Relaxed structures from a DFT study of the etch step CF4(g) → CF3 (on 1 O and 1 Sr) + F (on 4 Sr and 1 Ti) (CF4 breaking its C-F bond) on bare tetragonal SrTiO3(001), SrO-ended

They can include metastable forms and reference structures, such as a clean host or a free molecule. Learned potentials proposed many of the starting structures, and made any amorphous part.

A slab (CF4O56Sr24Ti16), relaxed in r2SCAN+rVV10 with the first 40 atoms held:
101
Lattice="11.0046 0 0 0 11.0046 0 0 0 25" pbc="T T F"
O 5.495 0.001 6
O 10.998 0.001 6
O 2.754 2.752 6
O 8.257 2.752 6
O 5.495 5.503 6
O 10.998 5.503 6
O 2.754 8.255 6
O 8.257 8.255 6
Sr 2.751 0.003 6.193
Sr 8.253 0.003 6.193
Sr 5.499 2.754 6.193
Sr 11.001 2.754 6.193
Sr 2.751 5.505 6.193
Sr 8.253 5.505 6.193
Sr 5.499 8.256 6.193
Sr 11.001 8.256 6.193
Ti 5.501 0.002 7.918
Ti 11.003 0.002 7.918
Ti 2.749 2.753 7.918
Ti 8.252 2.753 7.918
Ti 5.501 5.505 7.918
Ti 11.003 5.505 7.918
Ti 2.749 8.256 7.918
Ti 8.252 8.256 7.918
O 4.061 1.313 7.957
O 9.564 1.313 7.957
O 1.31 1.441 7.95
O 6.812 1.441 7.95
O 4.188 4.064 7.957
O 9.69 4.064 7.957
O 1.437 4.192 7.951
O 6.939 4.192 7.951
O 4.061 6.816 7.957
O 9.564 6.816 7.957
O 1.31 6.943 7.95
O 6.812 6.943 7.95
O 4.188 9.567 7.957
O 9.69 9.567 7.957
O 1.437 9.694 7.951
O 6.939 9.694 7.951
O 0.003 0.002 9.916
Sr 2.748 0.002 9.918
O 5.505 0.002 9.917
Sr 8.252 0.002 9.917
O 2.745 2.751 9.917
Sr 5.5 2.753 9.918
O 8.247 2.752 9.917
Sr 11.003 2.752 9.917
O 0.002 5.504 9.916
Sr 2.75 5.504 9.917
O 5.506 5.504 9.917
Sr 8.251 5.504 9.918
O 2.745 8.254 9.917
Sr 5.5 8.254 9.918
O 8.247 8.253 9.917
Sr 11.003 8.256 9.917
Ti 5.5 0.002 11.914
Ti 11.003 0.002 11.917
O 1.422 1.328 11.885
O 6.925 1.327 11.882
O 4.174 1.425 11.877
O 9.676 1.426 11.876
Ti 2.748 2.753 11.916
Ti 8.25 2.753 11.916
O 1.325 4.08 11.88
O 6.827 4.078 11.883
O 4.076 4.177 11.876
O 9.577 4.178 11.877
Ti 5.5 5.503 11.917
Ti 11.002 5.505 11.914
O 1.423 6.83 11.882
O 6.926 6.829 11.884
O 4.174 6.928 11.879
O 9.677 6.929 11.878
Ti 2.749 8.255 11.916
Ti 8.251 8.255 11.915
O 1.325 9.582 11.882
O 6.827 9.581 11.882
O 4.078 9.678 11.876
O 9.578 9.679 11.876
Sr 2.754 0 13.638
Sr 8.251 0.001 13.638
Sr 5.497 2.751 13.64
Sr 10.999 2.758 13.638
Sr 2.748 5.5 13.639
Sr 8.253 5.504 13.64
Sr 5.499 8.256 13.639
Sr 11.002 8.255 13.638
O 5.498 0.001 13.833
O 2.755 2.756 13.834
O 8.256 2.75 13.834
O 5.498 5.502 13.835
O 11 5.503 13.833
O 2.751 8.256 13.834
O 8.256 8.256 13.834
O 10.996 11.002 13.834
F 1.829 0.281 16.359
F 0.299 1.825 16.363
F 10.795 10.795 16.91
C 0.724 0.715 16.958
F 1.009 0.994 18.22
